Relaxed structures: Fm-3m HfN(100) on Pnma LaAsTe(001)

10 cells of HfN(100) on 3 of LaAsTe(001), with [001] along [1-10]; the film is strained by +2.4% and −5.0% in the plane and +0.5% along its normal. The learned potential PET-MAD placed the film on the substrate, for up to three pairs of terminations. DFT then relaxed up to 6 Å on each side of the interface, with the rest of the substrate held and the rest of the film rigid, and the same atoms of each slab alone.

The interface (30 As, 60 Hf, 30 La, 60 N and 30 Te atoms), relaxed in r2SCAN+rVV10:
210
Lattice="4.1834 7.8981 0 -8.3667 7.8981 0 0 0 51.84" pbc="T T F"
Te -3.135 3.256 6.771
Te 1.048 3.256 6.771
Te -3.135 11.154 6.771
La -5.221 5.448 7.358
La -1.038 5.448 7.358
La -5.221 13.346 7.358
As -5.231 8.497 7.993
As -1.048 8.497 7.993
As 3.136 8.497 7.993
As -7.319 7.234 8.905
As -3.136 7.234 8.905
As 1.047 7.234 8.905
La 1.046 2.127 10.055
La -3.137 10.025 10.055
La 1.046 10.025 10.055
Te -1.045 4.531 10.301
Te -5.228 12.429 10.301
Te -1.045 12.429 10.301
La -3.138 6.134 12.118
La 1.046 6.134 12.118
La -3.137 14.032 12.118
Te -5.229 8.627 12.172
Te -1.046 8.627 12.172
Te 3.138 8.627 12.172
As -3.138 3.251 13.333
As 1.046 3.251 13.333
As -3.138 11.149 13.333
As -1.046 4.647 14.133
As -5.229 12.545 14.133
As -1.046 12.545 14.133
La -1.046 1.764 15.348
Te -7.321 7.169 15.294
Te -3.138 7.169 15.294
Te 1.046 7.169 15.294
La -5.229 9.662 15.348
La -1.046 9.662 15.348
La -5.229 5.713 17.298
La -1.046 5.713 17.298
La -5.229 13.611 17.298
Te -3.138 3.22 17.352
Te 1.046 3.22 17.352
Te -3.138 11.118 17.352
As -5.229 8.596 18.513
As -1.046 8.596 18.513
As 3.138 8.596 18.513
As -7.321 7.2 19.312
As -3.138 7.2 19.312
As 1.046 7.2 19.312
La 1.046 2.185 20.528
Te -1.046 4.678 20.474
La -3.137 10.083 20.528
La 1.046 10.083 20.528
Te -5.229 12.576 20.474
Te -1.046 12.576 20.474
La -3.138 6.134 22.478
La 1.046 6.134 22.478
Te -5.229 8.627 22.532
Te -1.046 8.627 22.532
Te 3.138 8.627 22.532
La -3.137 14.032 22.478
As -3.138 3.251 23.694
As 1.046 3.251 23.694
As -3.138 11.149 23.694
As -1.046 4.647 24.493
As -5.229 12.545 24.493
As -1.046 12.545 24.493
La -1.046 1.764 25.708
Te -7.321 7.169 25.654
Te -3.138 7.169 25.654
Te 1.046 7.169 25.654
La -5.229 9.662 25.708
La -1.046 9.662 25.708
Te -3.141 3.403 27.497
Te 1.038 3.296 27.616
Te -3.132 11.211 27.606
La -5.247 5.766 27.696
La -1.026 5.754 27.698
La -5.242 13.62 27.671
As -5.218 8.466 28.933
As -1.041 8.489 28.918
As 3.122 8.472 28.917
As -3.126 7.284 29.801
As -7.386 7.213 29.858
As 1.075 7.219 29.868
La 1.029 10.201 30.341
La -7.221 10.054 30.612
La -3.197 10.165 30.596
Te -5.28 12.526 30.826
Te -0.974 4.583 30.943
Te -1.08 12.629 30.928
N -6.792 9.807 33.5
Hf -0.325 3.131 33.648
Hf -4.076 5.411 33.614
Hf -1.14 6.197 33.609
Hf 1.791 7.021 33.642
Hf -7.814 7.798 33.648
Hf -4.87 8.581 33.622
N 2.835 8.996 33.589
N -3.797 10.559 33.563
Hf -5.7 11.78 33.576
Hf -2.764 12.545 33.556
N 0.777 5.066 33.739
N -5.939 6.659 33.697
N -3.006 7.383 33.658
N -0.074 8.158 33.669
Hf -1.91 9.349 33.697
N -4.652 13.78 33.727
N -2.227 4.239 33.788
Hf 0.949 10.178 33.787
N -0.912 11.337 33.817
N -0.292 3.079 35.832
N -4.064 5.438 35.82
N -1.128 6.219 35.803
N 1.813 7.024 35.792
N -7.809 7.822 35.791
N -4.889 8.608 35.775
N -1.963 9.38 35.831
N -5.718 11.772 35.814
N -2.798 12.556 35.784
Hf 2.866 8.997 35.949
Hf -6.767 9.81 35.875
N 0.962 10.167 35.875
Hf -3.845 10.579 35.904
Hf -4.669 13.731 35.946
Hf -2.183 4.272 35.987
Hf 0.767 5.047 35.951
Hf -5.928 6.629 35.952
Hf -3.012 7.399 35.969
Hf -0.088 8.174 35.976
Hf -0.934 11.371 35.983
Hf -0.286 3.071 38.132
Hf -4.058 5.449 38.145
Hf -1.129 6.234 38.135
Hf 1.807 7.019 38.129
Hf -7.823 7.808 38.117
Hf -4.896 8.598 38.117
Hf -1.968 9.388 38.138
Hf -5.715 11.768 38.125
Hf -2.796 12.556 38.139
N 0.756 5.042 38.235
N -5.94 6.628 38.236
N -3.012 7.422 38.245
N -0.08 8.207 38.247
N 2.852 9.001 38.23
N -6.768 9.79 38.199
Hf 0.966 10.176 38.152
N -3.849 10.573 38.212
N -4.68 13.732 38.233
N -2.166 4.257 38.254
N -0.917 11.363 38.256
N -0.289 3.073 40.439
Hf -2.171 4.258 40.439
Hf 0.757 5.048 40.439
N -4.054 5.443 40.439
N -1.126 6.232 40.439
Hf -5.937 6.627 40.439
N 1.803 7.022 40.439
Hf -3.008 7.417 40.439
N -7.819 7.812 40.439
Hf -0.08 8.207 40.439
N -4.891 8.602 40.439
Hf 2.849 8.997 40.439
N -1.962 9.392 40.439
Hf -6.773 9.787 40.439
N 0.966 10.181 40.439
Hf -3.845 10.576 40.439
Hf -0.916 11.366 40.439
N -5.727 11.761 40.439
N -2.799 12.551 40.439
Hf -4.682 13.736 40.439
Hf -0.288 3.072 42.695
N -2.169 4.257 42.715
N 0.759 5.047 42.715
Hf -4.053 5.441 42.695
Hf -1.124 6.231 42.695
N -5.934 6.627 42.715
Hf 1.804 7.021 42.695
N -3.006 7.416 42.715
Hf -7.818 7.811 42.695
N -0.077 8.206 42.715
Hf -4.889 8.6 42.695
N 2.851 8.996 42.715
Hf -1.961 9.39 42.695
N -6.771 9.786 42.715
Hf 0.967 10.18 42.695
N -3.843 10.576 42.715
N -0.914 11.366 42.715
Hf -5.726 11.759 42.695
Hf -2.798 12.549 42.695
N -4.679 13.735 42.715
Hf -2.167 4.258 44.865
Hf 0.762 5.047 44.865
Hf -5.932 6.627 44.865
Hf -3.003 7.417 44.865
Hf -0.075 8.207 44.865
Hf 2.853 8.996 44.865
Hf -6.768 9.786 44.865
Hf -3.84 10.576 44.865
Hf -0.912 11.366 44.865
Hf -4.677 13.735 44.865
N -0.284 3.072 45.071
N -4.049 5.442 45.071
N -1.12 6.232 45.071
N 1.808 7.021 45.071
N -7.814 7.811 45.071
N -4.886 8.601 45.071
N -1.957 9.391 45.071
N 0.971 10.181 45.071
N -5.722 11.76 45.071
N -2.794 12.55 45.071

The strained slab of Fm-3m HfN(100) alone (60 Hf and 60 N atoms), relaxed in r2SCAN+rVV10:
120
Lattice="4.1834 7.8981 0 -8.3667 7.8981 0 0 0 25.6" pbc="T T F"
N -2.175 4.253 7.066
N 0.754 5.043 7.065
N -5.94 6.623 7.066
N -3.011 7.413 7.066
N -0.083 8.203 7.066
N 2.845 8.992 7.066
N -6.777 9.782 7.066
N -3.848 10.572 7.066
N -0.92 11.362 7.066
N -4.685 13.731 7.066
Hf -0.292 3.069 7.25
Hf -4.057 5.438 7.25
Hf -1.129 6.228 7.25
Hf 1.799 7.018 7.25
Hf -7.822 7.808 7.25
Hf -4.894 8.598 7.25
Hf -1.966 9.387 7.25
Hf 0.963 10.177 7.25
Hf -5.731 11.757 7.25
Hf -2.802 12.547 7.25
N -0.292 3.069 9.357
Hf -2.175 4.254 9.449
Hf 0.753 5.044 9.449
N -4.058 5.438 9.358
N -1.129 6.228 9.358
Hf -5.94 6.623 9.449
N 1.799 7.018 9.357
Hf -3.012 7.413 9.449
N -7.823 7.808 9.357
Hf -0.083 8.203 9.449
N -4.894 8.598 9.357
Hf 2.845 8.993 9.449
N -1.966 9.388 9.357
Hf -6.777 9.782 9.449
N 0.963 10.177 9.357
Hf -3.848 10.572 9.449
Hf -0.92 11.362 9.449
N -5.731 11.757 9.358
N -2.802 12.547 9.358
Hf -4.685 13.732 9.449
Hf -0.292 3.069 11.61
Hf -4.058 5.439 11.61
Hf -1.129 6.229 11.61
Hf 1.799 7.019 11.61
Hf -7.823 7.808 11.61
Hf -4.894 8.598 11.61
Hf -1.966 9.388 11.61
Hf 0.963 10.178 11.61
Hf -5.731 11.757 11.61
Hf -2.803 12.547 11.61
N -2.175 4.254 11.725
N 0.753 5.044 11.725
N -5.94 6.624 11.725
N -3.012 7.413 11.725
N -0.083 8.203 11.725
N 2.845 8.993 11.725
N -6.777 9.783 11.725
N -3.848 10.573 11.725
N -0.92 11.363 11.725
N -4.685 13.732 11.725
N -0.293 3.07 13.927
Hf -2.175 4.254 13.927
Hf 0.753 5.044 13.927
N -4.058 5.439 13.927
N -1.129 6.229 13.927
Hf -5.94 6.624 13.927
N 1.799 7.019 13.927
Hf -3.012 7.413 13.927
N -7.823 7.808 13.927
Hf -0.083 8.203 13.927
N -4.894 8.598 13.927
Hf 2.845 8.993 13.927
N -1.966 9.388 13.927
Hf -6.777 9.783 13.927
N 0.962 10.178 13.927
Hf -3.848 10.573 13.927
Hf -0.92 11.363 13.927
N -5.731 11.758 13.927
N -2.803 12.547 13.927
Hf -4.685 13.732 13.927
Hf -0.291 3.068 16.183
N -2.173 4.254 16.203
N 0.756 5.043 16.203
Hf -4.056 5.437 16.183
Hf -1.128 6.227 16.183
N -5.938 6.623 16.203
Hf 1.801 7.017 16.183
N -3.01 7.413 16.203
Hf -7.821 7.807 16.183
N -0.081 8.203 16.203
Hf -4.893 8.597 16.183
N 2.847 8.992 16.203
Hf -1.964 9.386 16.183
N -6.775 9.782 16.203
Hf 0.964 10.176 16.183
N -3.846 10.572 16.203
N -0.918 11.362 16.203
Hf -5.73 11.756 16.183
Hf -2.801 12.546 16.183
N -4.683 13.731 16.203
Hf -2.17 4.254 18.353
Hf 0.758 5.044 18.353
Hf -5.935 6.623 18.353
Hf -3.007 7.413 18.353
Hf -0.079 8.203 18.353
Hf 2.85 8.993 18.353
Hf -6.772 9.783 18.353
Hf -3.844 10.572 18.353
Hf -0.915 11.362 18.353
Hf -4.68 13.732 18.353
N -0.287 3.069 18.559
N -4.053 5.438 18.559
N -1.124 6.228 18.559
N 1.804 7.018 18.559
N -7.818 7.808 18.559
N -4.889 8.597 18.559
N -1.961 9.387 18.559
N 0.968 10.177 18.559
N -5.726 11.757 18.559
N -2.798 12.546 18.559
